Relaxed surfaces of PtGe64 (R-3m)

Miller indices refer to the conventional cell with roughly a = 16.3 Å, c = 20.0 Å. A slab's termination, or an adsorbate's site, needn't be the most stable one. Unless it was free, the lattice is the bulk crystal's, which may come from another functional.

A (10-11) slab (64 Ge and 1 Pt atoms), relaxed in r2SCAN with the first 32 atoms held:
65
Lattice="11.3986 0 0 -0.0008 11.3986 0 0 0 24.3489" pbc="T T F"
Ge 7.805 0.705 10.078
Ge 2.263 0.752 10.125
Ge 4.979 3.573 10.095
Ge 10.693 3.594 10.078
Ge 2.143 6.389 10.072
Ge 7.825 6.419 10.095
Ge 10.646 9.135 10.125
Ge 5.009 9.256 10.072
Ge 9.297 2.102 11.475
Ge 0.698 5.01 11.516
Ge 6.426 4.972 11.512
Ge 3.596 7.802 11.476
Ge 6.388 10.7 11.516
Ge 3.565 2.203 11.576
Ge 9.196 7.833 11.576
Ge 0.751 10.647 11.637
Ge 4.979 0.722 12.946
Ge 7.865 3.533 12.906
Ge 5.002 6.397 12.935
Ge 10.676 6.419 12.946
Ge 2.202 9.196 12.939
Ge 10.693 0.705 12.967
Ge 2.102 3.597 12.97
Ge 7.801 9.296 12.97
Ge 6.426 2.139 14.345
Ge 9.259 4.972 14.345
Ge 0.698 2.143 14.383
Ge 3.561 5.003 14.375
Ge 0.721 7.826 14.353
Ge 6.396 7.837 14.375
Ge 3.572 10.677 14.353
Ge 9.254 10.7 14.383
Ge 11.033 0.366 6.747
Ge 4.577 1.1 7.021
Ge 5.451 5.947 7.038
Ge 10.299 6.821 7.021
Ge 1.435 9.963 7.683
Ge 2.86 2.783 7.915
Ge 7.162 4.236 7.873
Ge 8.615 8.538 7.915
Ge 0.554 2.255 8.345
Ge 9.143 10.844 8.345
Ge 6.29 2.069 8.633
Ge 3.659 5.017 8.61
Ge 9.329 5.108 8.633
Ge 6.381 7.74 8.61
Ge 0.632 7.77 8.618
Ge 3.628 10.766 8.618
Pt 0.039 11.358 9.304
Ge 2.239 0.774 15.825
Ge 4.921 3.457 15.82
Ge 7.941 6.478 15.82
Ge 10.624 9.159 15.825
Ge 7.895 0.821 15.856
Ge 10.577 3.503 15.856
Ge 2.209 6.521 15.861
Ge 4.877 9.189 15.861
Ge 7.081 4.318 16.6
Ge 0.038 5.668 16.62
Ge 1.384 10.014 16.614
Ge 5.73 11.361 16.62
Ge 4.003 1.694 17.412
Ge 8.795 2.603 17.441
Ge 9.704 7.396 17.412
Ge 3.103 8.295 17.456

A (10-11) slab (64 Ge and 1 Pt atoms), relaxed in r2SCAN:
65
Lattice="11.3986 0 0 -0.0008 11.3986 0 0 0 24.2402" pbc="T T F"
Ge 8.322 0.287 6.847
Ge 11.111 3.077 6.847
Ge 4.639 3.974 6.984
Ge 7.425 6.759 6.984
Ge 2.871 5.609 7.672
Ge 5.789 8.528 7.672
Ge 1.415 1.454 7.756
Ge 9.944 9.984 7.756
Ge 9.301 2.097 8.322
Ge 0.676 4.819 8.393
Ge 0.802 10.596 8.367
Ge 6.579 10.722 8.393
Ge 6.312 5.086 8.544
Ge 3.636 7.762 8.544
Ge 3.599 2.271 8.557
Ge 9.128 7.799 8.557
Ge 5.035 0.657 9.813
Ge 7.857 3.541 9.765
Ge 10.741 6.363 9.813
Ge 10.673 0.725 9.859
Ge 2.184 9.214 9.935
Ge 2.181 3.652 10.051
Ge 7.746 9.217 10.051
Ge 4.993 6.405 10.167
Ge 6.451 2.114 11.251
Ge 9.285 4.948 11.251
Ge 0.752 7.734 11.324
Ge 3.664 10.646 11.324
Ge 0.759 2.319 11.519
Ge 9.079 10.639 11.519
Ge 3.523 5.042 11.553
Ge 6.356 7.875 11.553
Pt 0 0 12.12
Ge 2.319 0.759 12.722
Ge 5.041 3.524 12.687
Ge 7.875 6.357 12.687
Ge 10.639 9.079 12.722
Ge 7.734 0.752 12.916
Ge 10.646 3.665 12.916
Ge 2.113 6.451 12.989
Ge 4.947 9.285 12.989
Ge 6.405 4.994 14.073
Ge 3.651 2.182 14.19
Ge 9.216 7.747 14.19
Ge 9.214 2.185 14.306
Ge 0.657 5.035 14.428
Ge 0.725 10.673 14.381
Ge 6.362 10.741 14.428
Ge 3.54 7.858 14.476
Ge 2.27 3.599 15.683
Ge 7.762 3.636 15.696
Ge 5.085 6.313 15.696
Ge 7.799 9.128 15.683
Ge 4.819 0.677 15.847
Ge 10.721 6.579 15.847
Ge 10.596 0.803 15.873
Ge 2.097 9.301 15.918
Ge 1.454 1.415 16.485
Ge 9.983 9.945 16.485
Ge 5.609 2.871 16.568
Ge 8.527 5.789 16.568
Ge 3.973 4.639 17.256
Ge 6.759 7.425 17.256
Ge 0.286 8.322 17.393
Ge 3.076 11.112 17.393

A (0001) slab (128 Ge and 2 Pt atoms), relaxed in r2SCAN with the first 65 atoms held:
130
Lattice="16.1195 0 0 -8.0598 13.9599 0 0 0 25.0126" pbc="T T F"
Ge 2.132 1.231 10.399
Ge 6.047 1.164 10.441
Ge 10.072 1.164 10.441
Ge 13.987 1.231 10.399
Ge 0 4.71 10.352
Ge 4.032 4.655 10.441
Ge 8.06 4.653 10.375
Ge 12.088 4.655 10.441
Ge 6.044 8.141 10.441
Ge 10.076 8.141 10.441
Ge -2.003 8.15 10.442
Ge 2.003 8.15 10.442
Ge 8.06 11.498 10.399
Ge -3.981 11.605 10.352
Ge 0 11.62 10.442
Ge 3.981 11.605 10.352
Pt 0 0 10.837
Ge 8.06 2.34 11.232
Ge -2.016 5.819 11.232
Ge 2.016 5.819 11.232
Ge 6.057 5.81 11.232
Ge 10.063 5.81 11.232
Ge -4.028 9.305 11.232
Ge 4.028 9.305 11.232
Ge -2.012 12.796 11.232
Ge 2.012 12.796 11.232
Ge 4.079 2.355 11.321
Ge 12.041 2.355 11.321
Ge 0 2.462 11.275
Ge 0 9.307 11.298
Ge 8.06 9.25 11.321
Ge -5.928 12.729 11.275
Ge 5.928 12.729 11.275
Ge 8.06 2.339 13.698
Ge 0 2.359 13.726
Ge -2.009 5.806 13.691
Ge 2.009 5.806 13.691
Ge 6.056 5.81 13.698
Ge 10.064 5.81 13.698
Ge -4.037 9.317 13.691
Ge 4.037 9.317 13.691
Ge -6.017 12.781 13.726
Ge -2.027 12.797 13.691
Ge 2.027 12.797 13.691
Ge 6.017 12.781 13.726
Ge 4.03 2.327 13.776
Ge 12.09 2.327 13.776
Ge 0 9.307 13.778
Ge 8.06 9.307 13.776
Ge 0 0 14.477
Ge 8.06 0 14.479
Ge 0 6.948 14.529
Ge -4.03 6.98 14.479
Ge 4.03 6.98 14.479
Ge -2.043 10.486 14.529
Ge 2.043 10.486 14.529
Ge -2.009 3.501 14.563
Ge 2.009 3.501 14.563
Ge 6.056 3.496 14.557
Ge 10.064 3.496 14.557
Ge 8.06 6.967 14.557
Ge -6.033 10.469 14.563
Ge 6.033 10.469 14.563
Ge -4.023 13.95 14.563
Ge 4.023 13.95 14.563
Ge -1.957 3.446 6.73
Ge 1.957 3.446 6.73
Ge -6.054 10.542 6.73
Ge 6.054 10.542 6.73
Ge -4.097 13.932 6.73
Ge 4.097 13.932 6.73
Ge 0 6.862 7.239
Ge -2.117 10.529 7.239
Ge 2.117 10.529 7.239
Ge 5.992 3.46 7.449
Ge 10.127 3.46 7.449
Ge 8.06 7.041 7.449
Ge 8.06 0.02 7.684
Ge 4.047 6.97 7.684
Ge 12.072 6.97 7.684
Ge 5.871 1.07 7.922
Ge 10.249 1.07 7.922
Ge 2.148 1.24 7.93
Ge 13.971 1.24 7.93
Ge 0 4.48 7.881
Ge 3.862 4.549 7.922
Ge 12.258 4.549 7.922
Ge 8.06 4.653 7.904
Ge -1.955 8.178 7.93
Ge 1.955 8.178 7.93
Ge 6.051 8.341 7.922
Ge 10.068 8.341 7.922
Ge 8.06 11.479 7.93
Ge 0 11.564 7.93
Ge -4.18 11.72 7.881
Ge 4.18 11.72 7.881
Ge 0 0 8.087
Ge 0 0 17.017
Ge 0 6.877 17
Ge -3.866 7.074 16.968
Ge 3.866 7.074 16.968
Ge -2.104 10.521 17
Ge 2.104 10.521 17
Ge 0 13.771 16.968
Ge -1.851 3.468 17.092
Ge 1.851 3.468 17.092
Ge 6.175 3.565 17.054
Ge 9.945 3.565 17.054
Ge 8.06 6.83 17.054
Ge -5.982 10.623 17.092
Ge 5.982 10.623 17.092
Ge -4.131 13.829 17.092
Ge 4.131 13.829 17.092
Ge 5.998 1.122 17.274
Ge 10.122 1.122 17.274
Ge 3.971 4.633 17.274
Ge 12.149 4.633 17.274
Ge 6.033 8.204 17.274
Ge 10.087 8.204 17.274
Pt 0 9.307 17.467
Ge 1.978 1.142 17.989
Ge 14.142 1.142 17.989
Ge 8.06 11.676 17.989
Ge 0 4.728 18.3
Ge 8.06 4.653 18.335
Ge -3.965 11.596 18.3
Ge 3.965 11.596 18.3
Ge -2.049 8.123 18.41
Ge 2.049 8.123 18.41
Ge 0 11.673 18.41
